Relaxed surfaces of Th3As4 (I-43d)

Miller indices refer to the conventional cell with roughly a = 8.8 Å. A slab's termination, or an adsorbate's site, needn't be the most stable one. Unless it was free, the lattice is the bulk crystal's, which may come from another functional.

A (310) slab with As10Th beyond the crystal's formula (As70Th46), relaxed in r2SCAN+rVV10:
116
Lattice="8.8716 0 0 0 28.0544 0 0 0 29.2948" pbc="T T F"
As 8.719 0.192 8.41
As 3.039 10.303 8.939
As 7.292 24.406 9.319
As 2.692 3.091 9.428
As 7.083 16.863 9.359
As 6.056 18.964 10.108
As 3.771 25.938 10.107
Th 6.605 27.168 10.135
Th 8.761 2.568 10.21
As 1.635 5.164 10.238
As 8.167 12.008 10.248
As 0.693 21.491 10.17
Th 2.207 12.698 10.315
Th 4.279 16.487 10.282
As 3.957 23.434 10.338
Th 1.197 24.439 10.348
As 5.204 7.595 10.39
As 8.421 9.581 10.418
As 5.79 1.918 10.546
Th 5.52 10.486 10.47
As 1.437 15.682 10.456
As 4.993 13.55 10.623
As 0.677 27.611 10.595
Th 6.69 21.858 10.715
Th 2.327 8.148 10.806
Th 0.17 18.515 10.797
Th 4.586 4.674 10.95
As 2.956 18.724 11.631
Th 3.282 0.825 11.735
As 7.403 4.791 11.735
Th 7.687 14.697 11.693
As 7.308 24.668 11.768
As 2.919 10.657 12.315
Th 2.159 21.341 12.796
Th 4.405 24.927 12.874
As 0.666 1.963 12.985
Th 6.603 7.341 13.034
As 5.099 15.941 12.996
As 8.16 20.541 13.045
As 5.928 27.644 13.029
Th 8.831 10.924 13.074
As 1.496 13.583 13.127
Th 5.549 18.904 13.214
Th 1.119 4.943 13.293
As 3.705 6.625 13.254
As 8.175 17.231 13.331
As 5.074 21.899 13.306
As 1.491 24.27 13.291
As 3.733 3.281 13.435
As 0.654 7.933 13.479
As 5.912 10.246 13.484
Th 8.864 27.034 13.46
Th 6.624 2.462 13.643
Th 4.437 12.978 13.622
Th 2.183 16.445 13.632
As 2.889 27.225 14.245
As 7.335 13.223 14.374
Th 7.714 23.119 14.511
Th 3.278 9.143 14.784
As 2.899 19.039 14.92
As 7.325 5.038 15.05
Th 2.188 1.746 15.652
Th 6.619 15.818 15.662
Th 0.002 19.285 15.672
Th 4.428 5.229 15.835
As 1.476 22.017 15.811
As 5.089 24.33 15.816
As 8.169 0.927 15.86
As 5.927 7.992 16.004
As 0.638 10.363 15.989
As 3.739 15.031 15.964
As 8.14 25.637 16.041
Th 5.555 27.319 16.002
Th 1.113 13.358 16.081
As 3.724 11.721 16.25
As 5.932 18.68 16.167
Th 4.395 21.339 16.22
As 5.101 2.246 16.31
As 1.492 4.618 16.266
As 0.664 16.322 16.299
Th 2.167 24.921 16.26
Th 8.84 7.336 16.421
Th 6.595 10.922 16.499
As 7.355 21.606 16.98
As 2.872 7.595 17.527
Th 7.717 3.383 17.56
Th 3.251 17.565 17.602
As 2.967 27.471 17.56
As 7.391 13.538 17.663
Th 0.15 27.588 18.345
Th 4.605 13.748 18.497
Th 6.763 24.115 18.489
Th 2.254 10.404 18.58
As 1.354 2.29 18.749
As 5.113 4.652 18.7
As 0.557 18.713 18.672
As 5.873 16.58 18.838
Th 1.084 21.776 18.825
Th 5.633 7.824 18.947
As 3.985 22.681 18.877
As 0.768 24.668 18.905
As 8.393 8.828 18.957
Th 8.715 15.776 19.013
Th 6.642 19.565 18.98
As 3.731 20.255 19.046
Th 4.325 1.64 19.085
As 5.129 10.771 19.125
As 6.071 27.099 19.057
Th 2.169 5.095 19.16
As 8.207 6.324 19.188
As 1.621 13.298 19.187
As 7.128 1.117 19.866
As 2.647 15.4 19.936
As 2.856 7.856 19.976
As 7.475 21.959 20.356
As 4.284 4.016 20.885

A (310) slab with As10Th beyond the crystal's formula (As70Th46), relaxed in r2SCAN+rVV10:
116
Lattice="8.8716 0 0 0 28.0544 0 0 0 29.2948" pbc="T T F"
As 8.728 0.201 8.414
As 3.063 10.314 8.943
As 7.296 24.407 9.312
As 2.702 3.092 9.438
As 7.079 16.856 9.358
As 6.049 18.959 10.103
As 3.774 25.938 10.097
Th 6.611 27.167 10.133
Th 8.762 2.579 10.218
As 1.63 5.156 10.24
As 0.693 21.487 10.163
As 8.169 11.97 10.262
Th 2.2 12.695 10.312
Th 4.275 16.482 10.282
As 3.962 23.435 10.33
Th 1.2 24.436 10.343
As 5.18 7.579 10.415
As 5.799 1.92 10.548
As 8.372 9.524 10.467
Th 5.525 10.502 10.493
As 1.43 15.674 10.453
As 4.991 13.55 10.635
As 0.685 27.611 10.595
Th 6.69 21.859 10.707
Th 2.313 8.17 10.8
Th 0.164 18.51 10.795
Th 4.596 4.685 10.955
As 2.949 18.717 11.629
Th 3.289 0.829 11.737
As 7.411 4.792 11.749
Th 7.68 14.686 11.693
As 7.31 24.669 11.762
As 2.904 10.666 12.319
Th 2.157 21.338 12.79
Th 4.408 24.926 12.866
As 0.675 1.963 12.985
Th 6.616 7.362 13.03
As 5.094 15.939 12.997
As 8.154 20.539 13.034
As 5.936 27.645 13.025
Th 8.826 10.915 13.085
As 1.488 13.583 13.127
As 3.717 6.631 13.25
Th 5.543 18.903 13.209
Th 1.128 4.948 13.301
As 8.168 17.226 13.326
As 5.073 21.897 13.292
As 1.495 24.271 13.285
As 3.742 3.284 13.438
As 0.664 7.933 13.497
As 5.907 10.255 13.514
Th 0.003 27.031 13.462
Th 6.633 2.462 13.645
Th 4.428 12.979 13.633
Th 2.177 16.443 13.633
As 2.897 27.222 14.243
As 7.332 13.223 14.378
Th 7.715 23.118 14.509
Th 3.279 9.145 14.786
As 2.896 19.039 14.917
As 7.333 5.041 15.052
Th 2.198 1.746 15.65
Th 6.613 15.82 15.662
Th 8.863 19.283 15.661
Th 4.438 5.232 15.833
As 1.472 22.008 15.781
As 5.1 24.329 15.798
As 8.178 0.924 15.857
As 5.931 7.991 16.01
As 0.637 10.365 16.003
As 3.732 15.036 15.968
As 8.153 25.632 16.045
Th 5.564 27.315 15.994
Th 1.107 13.36 16.085
As 5.923 18.68 16.168
Th 4.39 21.348 16.21
As 5.111 2.245 16.31
As 1.5 4.618 16.27
As 3.718 11.724 16.261
As 0.658 16.324 16.298
Th 2.18 24.901 16.265
Th 8.844 7.336 16.428
Th 6.592 10.924 16.504
As 7.34 21.597 16.976
As 2.874 7.594 17.533
As 2.976 27.47 17.546
Th 7.725 3.379 17.557
Th 3.244 17.576 17.602
As 7.385 13.545 17.665
Th 0.16 27.578 18.339
Th 4.599 13.752 18.5
Th 6.748 24.092 18.495
Th 2.254 10.403 18.588
As 1.363 2.288 18.747
As 5.121 4.652 18.7
As 0.555 18.713 18.66
As 5.866 16.588 18.842
Th 1.089 21.761 18.801
As 3.936 22.739 18.828
As 0.744 24.683 18.88
Th 5.636 7.826 18.951
As 8.397 8.828 18.965
Th 8.711 15.78 19.012
Th 6.636 19.567 18.983
As 3.733 20.292 19.033
Th 4.326 1.63 19.077
As 5.129 10.776 19.132
As 6.066 27.107 19.055
Th 2.175 5.095 19.162
As 8.21 6.324 19.198
As 1.613 13.304 19.191
As 7.138 1.116 19.857
As 2.643 15.406 19.937
As 2.861 7.855 19.983
As 7.499 21.949 20.352
As 4.292 4.007 20.881

A (310) slab with As4Th2 beyond the crystal's formula (As32Th23), relaxed in r2SCAN+rVV10:
55
Lattice="8.8716 0 0 -4.4358 14.0272 0 0 0 26.3166" pbc="T T F"
As -1.753 5.775 7.899
As 6.021 7.824 8.698
As 0.53 10.416 8.676
As 8.249 1.009 8.76
Th 4.326 5.363 8.795
Th 2.098 1.848 8.852
As 4.993 2.317 9.009
As 1.444 4.66 8.967
Th 1.359 13.23 9.023
As 3.807 11.653 9.187
Th 0.165 7.456 9.365
Th -2.298 10.699 9.501
Th 7.679 3.583 10.161
As 2.983 7.56 10.188
As -1.492 13.419 10.369
Th 2.265 10.163 11.361
Th 4.471 13.68 11.35
As 5.104 4.732 11.489
As 1.548 2.402 11.597
As -0.663 9.377 11.673
Th 5.567 7.693 11.824
As -0.664 6.077 11.891
As 1.539 13.068 11.926
Th 4.49 1.757 12.021
Th 2.199 5.281 12.145
As 5.156 10.682 12.1
As 7.378 1.991 12.783
Th -1.102 11.923 13.158
As 2.942 7.828 13.533
Th 6.635 4.538 14.171
As -3.716 13.164 14.216
Th 0.054 8.062 14.295
As 3.772 3.742 14.425
As 1.539 10.778 14.39
Th 1.131 2.126 14.493
As 3.773 0.442 14.644
As 5.984 7.417 14.719
As 0.668 5.087 14.827
Th 4.471 10.166 14.966
Th 2.265 13.684 14.956
As -1.492 10.427 15.947
As 7.419 2.259 16.129
Th 3.243 6.236 16.155
Th -2.298 13.147 16.816
Th 4.601 2.363 16.951
As 3.807 12.193 17.13
As 5.88 5.16 17.35
As 0.557 7.502 17.307
Th 1.359 10.616 17.294
Th -0.11 4.456 17.521
Th -2.338 7.971 17.465
As 1.585 1.995 17.619
As 3.814 8.811 17.557
As 0.53 13.431 17.641
As 2.682 4.044 18.417

A (310) slab with As6 beyond the crystal's formula (As34Th21), relaxed in r2SCAN+rVV10:
55
Lattice="8.8716 0 0 -4.4358 14.0272 0 0 0 27.3669" pbc="T T F"
As 2.834 11.302 8.473
As 5.772 4.915 9.115
As 0.68 1.877 9.238
As 3.209 6.825 9.152
Th 0.021 10.824 9.343
As 1.691 13.302 9.29
As 3.888 3.274 9.469
Th 1.229 4.734 9.486
As 0.916 7.785 9.509
As -2.786 10.123 9.833
Th 6.688 2.146 10.039
Th 4.701 12.984 9.984
As -1.337 13.146 10.715
Th 3.425 9.22 10.808
As -1.424 4.882 11
Th 4.439 5.392 11.782
Th 2.294 1.71 11.928
As 6.034 8.057 11.902
As 0.771 10.331 12.021
As 8.255 0.922 12.28
As 1.533 4.625 12.387
Th 0.064 7.359 12.429
Th 1.186 13.275 12.44
As 3.848 11.731 12.528
As 5.133 2.263 12.639
Th -2.138 10.904 12.711
As 2.97 7.555 13.316
Th 7.718 3.507 13.683
As -1.466 13.486 14.051
As 5.133 4.75 14.728
Th 2.298 10.137 14.656
As -0.588 9.309 14.839
Th 5.622 7.766 14.927
Th 4.499 13.681 14.938
As 1.533 2.388 14.98
As -0.616 6.091 15.087
As 5.207 10.71 15.346
Th 2.294 5.303 15.439
As 1.598 12.984 15.465
Th 4.439 1.621 15.585
As 7.448 2.132 16.367
Th -1.011 11.821 16.559
As 3.098 7.895 16.652
Th 6.688 4.867 17.328
Th 0.266 8.057 17.383
As 1.65 10.918 17.534
Th 1.229 2.28 17.881
As 3.888 3.74 17.898
As -3.52 13.256 17.858
Th 4.457 10.217 18.023
As 0.68 5.137 18.129
As 6.127 7.738 18.077
As 3.209 0.189 18.215
As 5.772 2.099 18.252
As -1.602 9.738 18.894

A (310) slab with As6 beyond the crystal's formula (As34Th21), relaxed in r2SCAN+rVV10:
55
Lattice="8.8716 0 0 -4.4358 14.0272 0 0 0 27.3669" pbc="T T F"
As 2.88 11.259 8.475
As 5.755 4.949 9.098
As 0.665 1.876 9.222
As 3.202 6.84 9.166
As 1.713 13.281 9.228
As 3.878 3.295 9.436
Th 0.086 10.792 9.372
Th 1.215 4.741 9.465
As 0.907 7.793 9.508
Th 6.674 2.169 10.012
As -2.694 9.815 9.989
Th 4.664 13.022 10.032
As -1.376 13.1 10.662
Th 3.385 9.225 10.859
As -1.438 4.899 10.978
Th 4.402 5.377 11.765
As 6.042 8.12 11.811
Th 2.287 1.71 11.921
As 0.769 10.353 12.065
As 8.245 0.942 12.258
As 1.519 4.624 12.36
Th 0.111 7.377 12.445
Th 1.177 13.301 12.404
As 3.849 11.732 12.538
As 5.119 2.288 12.596
Th -2.134 10.945 12.78
As 2.963 7.57 13.336
Th 7.712 3.518 13.666
As -1.462 13.5 14.053
As 5.138 4.777 14.689
Th 2.29 10.193 14.741
Th 5.629 7.792 14.935
As -0.577 9.315 14.862
Th 4.479 13.699 14.943
As 1.537 2.396 14.95
As -0.621 6.104 15.063
As 1.597 13.067 15.32
Th 2.294 5.312 15.44
As 5.214 10.732 15.393
Th 4.454 1.625 15.561
As 7.453 2.143 16.344
As 3.124 7.863 16.636
Th -0.951 11.827 16.614
Th 6.692 4.877 17.311
Th 0.279 8.061 17.441
As 1.595 10.743 17.695
As -3.495 13.262 17.847
Th 1.24 2.276 17.86
As 3.891 3.757 17.872
As 6.103 7.715 18.043
As 0.684 5.119 18.118
Th 4.407 10.181 18.059
As 3.233 0.213 18.221
As 5.777 2.117 18.23
As -1.636 9.704 18.9

A (310) slab with As4 beyond the crystal's formula (As32Th21), relaxed in r2SCAN+rVV10:
53
Lattice="8.8716 0 0 -4.4358 14.0272 0 0 0 26.3166" pbc="T T F"
As -1.613 5.678 7.985
As 7.577 1.163 8.638
As 0.43 10.257 8.714
Th 4.475 5.164 8.833
As 6.019 7.654 8.801
As 5.335 2.143 8.97
Th 1.155 13.081 9.038
As 3.746 11.666 9.163
As 1.701 4.157 9.457
Th 0.15 7.468 9.507
Th -2.379 10.675 9.596
As 3.005 7.461 10.142
Th -1.086 3.573 10.297
As -1.545 13.337 10.444
Th 4.433 13.733 11.195
As 1.56 2.49 11.292
Th 2.287 10.13 11.378
As 5.157 4.7 11.509
As -0.693 9.344 11.746
Th 4.484 1.695 11.896
Th 5.577 7.64 11.935
As 1.551 13.033 11.926
As -0.637 6.117 12.01
Th 2.256 5.325 12.208
As 5.104 10.646 12.199
As 7.376 1.915 12.784
Th -1.113 11.923 13.158
As 2.941 7.904 13.532
Th 6.692 4.494 14.109
As -3.767 13.2 14.118
As 3.799 3.702 14.306
Th 1.142 2.179 14.382
Th 0.048 8.124 14.42
As 1.551 10.813 14.391
As 3.742 0.475 14.57
As 0.721 5.119 14.808
Th 2.287 13.716 14.938
As 5.996 7.329 15.024
Th 4.433 10.113 15.121
As -1.545 10.509 15.873
Th 3.35 6.246 16.02
As 7.44 2.358 16.175
Th -2.379 13.172 16.72
Th 4.586 2.351 16.81
As 6.136 5.662 16.859
As 3.746 12.18 17.154
As 0.899 7.676 17.347
Th 1.155 10.766 17.279
As 1.583 2.165 17.516
Th 0.039 4.655 17.484
As 0.43 13.589 17.602
As 3.141 8.656 17.678
As 2.822 4.141 18.331

A (310) slab with As8Th2 beyond the crystal's formula (As36Th23), relaxed in r2SCAN+rVV10:
59
Lattice="8.8716 0 0 -4.4358 14.0272 0 0 0 29.1221" pbc="T T F"
As 3.623 3.609 8.677
As 3.111 7.643 8.751
As 2.632 0.084 9.386
As 1.769 2.35 9.992
As 5.336 4.707 10.032
As -0.673 9.158 10.15
Th 2.225 9.948 10.183
Th 4.294 13.643 10.212
As -0.528 6.698 10.335
Th 5.533 7.772 10.321
As 1.46 12.891 10.316
As 5.046 10.777 10.529
Th 2.298 5.519 10.579
Th 4.751 1.674 10.694
As 7.544 1.915 11.525
Th -1.138 11.907 11.636
As 2.956 7.916 12.152
Th 6.658 4.547 12.761
As 3.818 3.784 12.944
As -3.701 13.167 12.916
Th 0.012 8.109 12.959
As 1.545 10.796 13.045
Th 1.259 2.147 13.08
As 3.819 0.41 13.248
As 0.708 5.102 13.266
As 5.977 7.447 13.328
Th 4.494 10.168 13.535
Th 2.264 13.643 13.571
As -1.471 10.401 14.296
Th 3.378 6.312 14.561
As 7.401 2.224 14.826
Th 4.494 2.456 15.587
Th -2.172 13.009 15.552
As 5.977 5.177 15.794
As 0.708 7.522 15.856
As 3.819 12.215 15.874
Th 1.259 10.478 16.042
As 1.545 1.829 16.077
Th 0.012 4.515 16.163
As 3.818 8.841 16.178
As 0.735 13.484 16.206
Th -2.213 8.078 16.362
As 2.956 4.708 16.97
Th 7.734 0.718 17.486
As -1.328 10.71 17.597
Th 4.751 10.95 18.429
Th 2.298 7.105 18.544
As 5.046 1.848 18.593
Th 5.533 4.852 18.801
As -0.528 5.927 18.787
As -2.976 13.761 18.806
Th 2.225 2.676 18.939
Th -0.142 13.009 18.91
As -0.673 3.467 18.972
As 5.336 7.917 19.09
As 1.769 10.275 19.13
As 2.632 12.54 19.736
As 3.111 4.982 20.371
As 3.623 9.016 20.445

A (310) slab with As2Th beyond the crystal's formula (As62Th46), relaxed in r2SCAN+rVV10:
108
Lattice="8.8716 0 0 0 28.0544 0 0 0 26.3166" pbc="T T F"
As 7.115 5.77 7.897
As 6.026 7.825 8.705
As 0.533 10.425 8.685
As 4.949 24.416 8.691
As 8.24 1 8.764
Th 4.322 5.365 8.802
As 3.803 15.059 8.769
Th 8.667 19.424 8.822
As 1.791 21.56 8.751
Th 2.094 1.836 8.854
Th 6.522 15.89 8.858
As 5.757 18.732 8.867
As 4.985 2.308 9.012
As 1.442 4.652 8.968
Th 1.351 13.236 9.029
As 0.562 16.435 8.961
Th 5.774 27.266 9.032
As 3.807 11.678 9.183
As 8.217 25.668 9.177
Th 0.163 7.449 9.367
Th 4.628 21.541 9.4
Th 6.577 10.701 9.504
Th 2.082 24.67 9.494
Th 7.674 3.579 10.159
As 2.977 7.561 10.19
As 7.431 21.604 10.196
Th 3.234 17.543 10.269
As 2.925 27.408 10.349
As 7.383 13.447 10.357
Th 0.037 27.704 11.347
Th 2.261 10.164 11.357
Th 4.482 13.674 11.356
Th 6.709 24.207 11.381
As 5.101 4.73 11.489
As 0.651 18.744 11.466
As 1.545 2.395 11.599
As 5.973 16.456 11.607
As 8.205 9.377 11.676
As 3.77 23.391 11.67
Th 5.563 7.697 11.814
Th 1.163 21.7 11.763
As 8.205 6.073 11.89
As 1.534 13.077 11.929
As 3.792 20.08 11.908
As 5.971 27.096 11.924
Th 4.481 1.754 12.028
Th 0.022 15.77 12.02
As 5.153 10.689 12.101
As 0.731 24.688 12.104
Th 2.194 5.276 12.152
Th 6.629 19.306 12.18
As 7.374 1.984 12.785
As 2.944 16.003 12.788
Th 3.327 25.956 13.144
Th 7.763 11.917 13.172
As 2.938 7.835 13.531
As 7.38 21.87 13.529
Th 2.193 18.568 14.137
Th 6.63 4.543 14.164
As 5.167 13.186 14.213
As 0.717 27.184 14.215
Th 0.046 8.065 14.289
Th 4.458 22.103 14.296
As 3.769 3.746 14.427
As 1.535 10.777 14.392
As 8.228 17.793 14.408
As 5.97 24.796 14.388
Th 1.127 2.122 14.503
As 3.769 0.442 14.641
As 8.206 14.482 14.646
Th 5.599 16.174 14.554
As 5.981 7.424 14.718
As 1.537 21.417 14.71
As 0.665 5.089 14.827
Th 2.273 13.666 14.936
As 5.087 19.129 14.85
Th 4.473 10.169 14.969
Th 0.047 24.2 14.961
Th 6.697 27.709 14.96
As 7.36 10.465 15.967
Th 7.669 20.33 16.048
As 2.948 24.427 15.959
As 7.412 2.258 16.127
As 2.995 16.269 16.121
Th 3.238 6.24 16.157
Th 6.518 13.203 16.822
Th 2.141 27.173 16.813
Th 4.599 2.37 16.95
Th 0.192 16.333 16.916
As 3.782 12.205 17.14
As 8.243 26.196 17.134
As 5.878 5.167 17.349
As 0.549 7.511 17.304
Th 1.339 10.607 17.285
Th 5.787 24.638 17.288
As 4.997 21.439 17.355
Th 8.758 4.454 17.514
Th 6.529 7.983 17.463
Th 4.231 18.45 17.495
As 1.321 19.141 17.45
Th 2.086 21.983 17.458
As 8.239 22.814 17.548
As 1.591 1.994 17.612
As 3.804 8.819 17.553
As 0.513 13.458 17.626
As 6.227 16.313 17.566
As 4.969 27.448 17.631
As 2.679 4.049 18.42

A (310) slab with As2Th2 beyond the crystal's formula (As30Th23), relaxed in r2SCAN+rVV10:
53
Lattice="8.8716 0 0 -4.4358 14.0272 0 0 0 24.7377" pbc="T T F"
As 4.953 7.598 7.91
Th -0.206 2.595 8.038
As 1.785 4.748 7.959
As -0.641 12.246 7.982
As 5.753 1.897 8.08
Th 2.082 13.08 8.071
Th -3.102 10.442 8.249
As -3.881 13.623 8.177
As -0.652 8.859 8.385
Th 4.623 4.705 8.613
Th 2.088 7.843 8.707
As -1.447 4.775 9.407
Th 3.228 0.703 9.483
As 2.931 10.608 9.55
Th -2.167 7.377 10.59
Th 0.049 10.865 10.562
As 0.65 1.914 10.677
As 1.532 13.646 10.819
As 3.767 6.561 10.882
Th 1.158 4.874 10.968
As 3.788 3.248 11.118
As -2.905 10.272 11.14
Th 4.448 12.962 11.234
As 0.728 7.863 11.315
Th 6.624 2.471 11.394
As -1.498 13.19 11.999
Th 3.323 9.118 12.369
As -1.498 5.046 12.739
Th 2.188 1.737 13.344
As 0.728 10.372 13.423
Th 4.448 5.273 13.504
As 8.223 0.96 13.62
As 5.966 7.963 13.598
Th 1.158 13.362 13.77
As 1.532 4.59 13.919
As 3.767 11.674 13.856
As 5.085 2.294 14.06
Th -2.167 10.858 14.148
Th 0.049 7.37 14.176
As 2.931 7.627 15.188
Th 7.664 3.505 15.255
As -1.447 13.46 15.33
Th 2.088 10.392 16.031
Th -4.248 13.53 16.124
As -0.652 9.376 16.352
Th 5.769 7.793 16.488
As 4.99 4.613 16.56
Th 4.23 1.613 16.699
As 1.317 2.311 16.658
Th 2.082 5.156 16.667
As -0.641 5.989 16.755
As 4.953 10.637 16.828
As 1.785 13.488 16.779

A (310) slab with As16 beyond the crystal's formula (As72Th42), relaxed in r2SCAN+rVV10:
114
Lattice="8.8716 0 0 0 28.0544 0 0 0 29.9996" pbc="T T F"
As 4.653 0.172 7.977
As 4.568 2.449 8.772
As 2.867 27.095 9.182
As 7.26 5.538 9.696
As 3.852 19.284 10.045
As 0.794 10.201 10.34
As 5.843 13.28 10.319
As 6.188 7.627 10.404
Th 4.425 5.149 10.508
As 8.297 0.702 10.649
Th 2.324 1.551 10.608
As 3.981 11.59 10.602
As 3.421 15.133 10.582
As 1.576 19.872 10.63
Th 1.374 13.056 10.709
As 5.244 24.46 10.722
Th 5.617 27.391 10.718
As 1.538 4.451 10.826
As 1.647 22.3 10.842
As 8.387 26.302 10.923
As 1.162 16.046 10.956
Th 0.309 7.219 11.085
Th 6.807 10.471 11.077
As 5.179 2.334 11.163
Th 2.388 25.13 11.31
Th 4.478 21.778 11.432
As 3.117 7.412 11.895
Th 7.867 3.476 12.107
As 7.538 13.211 12.155
Th 3.374 17.52 12.255
As 7.354 21.692 12.627
As 3.041 27.583 12.686
Th 2.341 10.01 13.036
Th 4.565 13.619 13.033
As 6.032 16.433 13.22
As 0.755 18.811 13.188
As 5.235 4.69 13.319
As 8.326 9.231 13.321
Th 6.677 24.496 13.363
As 1.617 2.379 13.489
Th 5.688 7.602 13.529
Th 0.066 27.809 13.478
As 5.226 10.587 13.643
As 1.632 12.947 13.585
As 8.317 5.982 13.677
Th 0.022 15.679 13.651
Th 1.224 21.856 13.767
As 3.823 23.565 13.751
As 3.955 20.159 13.917
As 6.005 27.244 13.932
Th 2.331 5.22 13.951
As 0.737 24.814 14.007
Th 4.543 1.797 14.051
Th 6.757 19.138 14.099
As 7.475 2.034 14.781
Th 7.817 11.773 14.788
As 2.88 15.928 14.903
As 7.316 21.946 15.097
As 3.039 7.786 15.219
Th 3.381 26.1 15.211
Th 0.108 8.022 15.949
Th 2.322 18.736 15.901
Th 6.767 4.599 16.048
As 5.173 13.06 15.993
As 1.569 10.63 16.068
As 8.39 17.715 16.082
As 8.259 14.308 16.249
Th 5.66 16.017 16.233
As 3.881 3.837 16.322
Th 4.458 22.194 16.349
As 6.068 24.927 16.415
As 0.79 27.286 16.357
Th 1.252 2.217 16.471
As 6.053 7.44 16.511
Th 4.502 10.065 16.522
Th 2.241 13.377 16.636
As 3.89 0.588 16.679
As 0.799 5.129 16.681
As 5.191 19.062 16.811
As 1.596 21.44 16.78
Th 0.129 24.254 16.967
Th 6.777 27.864 16.964
As 7.477 10.291 17.314
As 2.918 16.181 17.373
Th 7.81 20.353 17.744
As 3.103 24.663 17.845
Th 3.431 6.343 17.893
As 7.553 2.407 18.105
Th 0.042 16.095 18.568
Th 6.824 12.743 18.69
As 0.744 7.485 18.836
Th 4.745 2.601 18.914
Th 2.371 27.402 18.922
As 5.598 21.828 19.044
As 3.952 11.571 19.077
As 5.974 5.368 19.174
As 6.083 15.574 19.157
Th 1.181 10.483 19.282
As 0.808 13.413 19.278
Th 5.81 24.817 19.291
Th 6.76 8.268 19.391
As 3.861 9.117 19.35
As 6.012 18.001 19.37
As 7.857 22.74 19.418
As 8.417 26.284 19.398
Th 8.86 4.67 19.491
As 1.752 2.192 19.596
As 1.408 24.594 19.68
As 5.23 27.672 19.659
As 8.288 18.589 19.954
As 2.825 4.281 20.303
As 7.302 10.778 20.818
As 0.132 7.37 21.228
As 0.217 9.648 22.023
